Relaxed structures: Fd-3m LiGa(111) on P-3m1 Ge2Sb2Te5(0001)

1 cell of LiGa(111) on 1 of Ge2Sb2Te5(0001), with [01-1] along [11-20]; the film is strained by −2.2% and −2.2% in the plane and +0.6% along its normal. The learned potential PET-MAD placed the film on the substrate, for up to three pairs of terminations. DFT then relaxed up to 6 Å on each side of the interface, with the rest of the substrate held and the rest of the film rigid, and the same atoms of each slab alone.

The interface (8 Ga, 4 Ge, 8 Li, 4 Sb and 10 Te atoms), relaxed in r2SCAN+rVV10:
34
Lattice="4.2433 0 0 -2.1216 3.6748 0 0 0 60.48" pbc="T T F"
Te 2.125 1.227 6.664
Sb 0.006 0.004 8.37
Te 0.002 2.452 10.386
Ge 2.122 1.225 12.046
Te 0 0 13.764
Ge 0 2.45 15.483
Te 2.122 1.225 17.142
Sb 0 0 19.172
Te 0 2.45 20.874
Te 2.122 1.225 23.985
Sb 0 0 25.687
Te 0 2.45 27.717
Ge 2.122 1.225 29.376
Te 0 0 31.095
Ge 0 2.45 32.813
Te 2.118 1.225 34.502
Sb 0.007 0 36.416
Te 0 2.454 38.4
Li 2.127 1.233 39.948
Ga 0.006 2.463 41.39
Ga -2.089 3.673 42.025
Li 2.137 1.234 42.942
Li 0 2.468 44.024
Ga -0.009 0.023 44.852
Ga 2.139 1.233 45.749
Li 0.018 2.458 46.644
Li 0.018 0.008 47.535
Ga 2.139 1.233 48.43
Ga 0.019 2.457 49.301
Li 0.018 0.005 50.212
Li 2.14 1.231 51.161
Ga 0.02 2.457 52.125
Ga 0.02 0.006 52.847
Li 2.137 1.231 53.926

The strained slab of Fd-3m LiGa(111) alone (8 Ga and 8 Li atoms), relaxed in r2SCAN+rVV10:
16
Lattice="4.2433 0 0 -2.1216 3.6748 0 0 0 26.88" pbc="T T F"
Li 2.115 1.25 6.471
Ga -0.012 2.478 7.623
Ga 0.029 0.005 8.321
Li 2.131 1.241 9.312
Li -0.014 2.479 10.31
Ga 4.212 0.039 11.233
Ga 2.115 1.25 12.101
Li -0.006 2.475 12.997
Li -0.006 0.025 13.888
Ga 2.116 1.25 14.782
Ga -0.005 2.474 15.654
Li -0.006 0.022 16.565
Li 2.116 1.249 17.514
Ga -0.003 2.474 18.478
Ga -0.004 0.023 19.2
Li 2.113 1.249 20.279
